Relaxed surfaces of Ag2SiTe3 (Cc)

Miller indices refer to the conventional cell with roughly a = 7.7 Å, b = 13.4 Å, c = 7.5 Å, beta = 107.5°. A slab's termination, or an adsorbate's site, needn't be the most stable one. Unless it was free, the lattice is the bulk crystal's, which may come from another functional.

A (110) slab (16 Ag, 8 Si and 24 Te atoms), relaxed in r2SCAN with the first 16 atoms held:
48
Lattice="7.7411 0 0 2.0686 14.7978 0 0 0 27.1326" pbc="T T F"
Ag 6.774 1.172 11.419
Ag 7.808 8.571 11.419
Te 4.072 0.518 11.671
Te 5.106 7.917 11.671
Ag 5.248 5.237 12.385
Ag 6.282 12.636 12.385
Te 2.597 4.496 12.743
Te 3.632 11.895 12.743
Ag 2.538 1.844 13.566
Ag 3.572 9.243 13.566
Te 7.699 1.012 14.048
Te 8.733 8.41 14.048
Ag 1.104 5.737 14.75
Ag 2.139 13.136 14.75
Te 6.274 4.709 15.056
Te 7.308 12.108 15.056
Te 5.744 14.467 7.343
Te 5.111 7.094 7.523
Ag 8.174 14.429 8.311
Te 2.608 3.206 8.686
Te 3.675 10.496 8.692
Ag 4.971 4.729 8.839
Ag 6.034 12.113 8.782
Si 2.905 0.762 9.473
Te 1.464 7.045 9.532
Si 3.937 7.968 9.459
Te 2.617 14.399 9.782
Si 1.48 4.66 10.524
Si 2.556 11.885 10.512
Te 6.85 3.824 10.614
Te 7.876 11.233 10.6
Te 4.177 1.17 15.749
Te 5.265 8.406 15.771
Si 6.573 2.265 15.891
Si 7.543 9.606 15.855
Ag 3.394 10.114 16.631
Si 6.11 13.624 16.857
Ag 2.318 2.656 17.004
Te 2.764 5.36 17.005
Si 5.174 6.071 17.025
Te 3.743 12.777 17.073
Te 8.876 9.373 17.978
Te 7.62 2.306 18.122
Ag 9.524 14.348 18.112
Ag 8.474 6.571 18.287
Ag 8.246 11.751 18.865
Te 6.962 13.996 19.173
Te 6.054 6.037 19.266

A (010) slab (8 Ag, 4 Si and 12 Te atoms), relaxed in r2SCAN:
24
Lattice="7.4708 0 0 -2.1435 7.2149 0 0 0 26.0111" pbc="T T F"
Te 0.382 2.582 6.994
Te 2.415 6.184 7.214
Si 2.18 3.877 8.042
Ag 6.829 0.172 8.237
Ag -0.528 3.759 9.287
Te 4.064 3.007 9.387
Ag 4.037 0.255 9.675
Te -0.782 6.46 9.909
Ag 2.663 3.342 11.742
Te 0.01 2.563 11.838
Si 0.229 0.078 11.974
Te 3.099 6.319 11.979
Si 3.964 0.078 14.037
Te -0.636 6.319 14.032
Te 3.746 2.563 14.173
Ag 6.399 3.342 14.27
Te 2.953 6.46 16.102
Ag 0.302 0.255 16.336
Te 0.329 3.007 16.624
Ag 3.207 3.759 16.724
Ag 3.093 0.172 17.774
Si 5.915 3.877 17.969
Te -1.321 6.184 18.797
Te 4.117 2.582 19.017

A (110) slab (8 Ag, 4 Si and 12 Te atoms), relaxed in r2SCAN with the first 8 atoms held:
24
Lattice="7.4708 0 0 -1.0717 7.6666 0 0 0 26.3097" pbc="T T F"
Ag 5.372 6.546 11.419
Te 6.394 3.961 11.671
Ag 1.558 4.472 12.385
Te 2.658 1.95 12.743
Ag 5.293 2.258 13.566
Te 5.403 7.485 14.048
Ag 1.637 0.3 14.75
Te 1.939 5.562 15.056
Te -0.208 3.695 7.284
Ag -0.451 6.111 8.272
Te 3.942 2.204 8.647
Ag 2.034 4.38 8.742
Si 6.332 2.816 9.459
Te 0.299 0.603 9.745
Si 2.775 0.889 10.538
Te 2.724 6.26 10.566
Te 5.792 3.951 15.817
Si 4.353 6.117 15.885
Ag 4.49 1.895 16.999
Te 1.752 1.955 17.03
Si 0.716 4.243 16.975
Te 4.164 7.185 18.084
Ag -0.581 7.434 18.059
Te 0.67 5.276 19.129

A (111) slab (12 Ag, 6 Si and 18 Te atoms), relaxed in r2SCAN with the first 14 atoms held:
36
Lattice="7.7411 0 0 -3.0478 11.0663 0 0 0 26.8111" pbc="T T F"
Te 6.696 2.266 11.098
Te 1.158 7.641 11.456
Ag 5.162 4.441 11.886
Si 0.017 9.898 12.113
Te -2.372 9.383 12.6
Te 2.582 4.037 12.758
Ag 6.838 0.485 13.224
Si 1.388 6.071 13.561
Te 4.188 0.085 13.943
Te -1.036 5.326 14.188
Ag 5.316 7.67 14.772
Ag 2.695 2.254 14.871
Te 2.614 7.28 15.355
Te 0.123 1.589 15.713
Te 4.708 2.715 7.409
Te 1.116 4.547 7.81
Te 3.147 10.157 8.081
Si 3.371 4.359 8.78
Ag -2.135 10.628 8.93
Si 5.377 1.14 9.251
Te 4.73 6.229 9.673
Ag -0.288 5.823 9.83
Te 3.007 0.569 10.213
Ag 1.472 3.326 10.281
Ag 3.744 8.8 10.437
Si 6.678 3.761 16.373
Ag 1.471 9.72 16.362
Te -1.317 9.38 16.67
Te 4.301 3.215 16.96
Ag 2.33 5.11 16.996
Ag -0.986 7.059 17.838
Si 0.345 0.046 17.908
Ag 3.996 0.833 18.39
Te 0.032 4.695 18.399
Te 2.914 10.063 18.665
Te 1.617 1.16 19.647

A (11-1) slab (8 Ag, 4 Si and 12 Te atoms), relaxed in r2SCAN with the first 9 atoms held:
24
Lattice="7.7411 0 0 -2.6247 8.576 0 0 0 24.075" pbc="T T F"
Te 1.362 7.268 9.725
Ag 2.444 0.871 10.883
Si 1.381 4.924 10.931
Te 4.98 8.532 11.178
Te -1.008 4.379 11.383
Ag 5.093 6.219 12.692
Ag 6.68 2.015 12.82
Te 3.978 1.39 13.137
Te 2.521 5.303 13.25
Te 4.64 6.378 7.338
Te 5.744 1.504 7.567
Ag -0.629 6.365 8.224
Ag 0.165 2.788 8.438
Ag 5.361 4.101 8.909
Si 3.772 8.098 8.973
Te 2.585 3.301 9.462
Si 2.738 3.046 14.462
Te -0.613 7.067 14.724
Te 0.31 2.395 15.182
Ag 5.538 5.041 15.428
Si -2.349 8.498 15.624
Ag 4.689 1.091 15.933
Te 3.719 3.556 16.685
Te 3.597 7.753 16.992
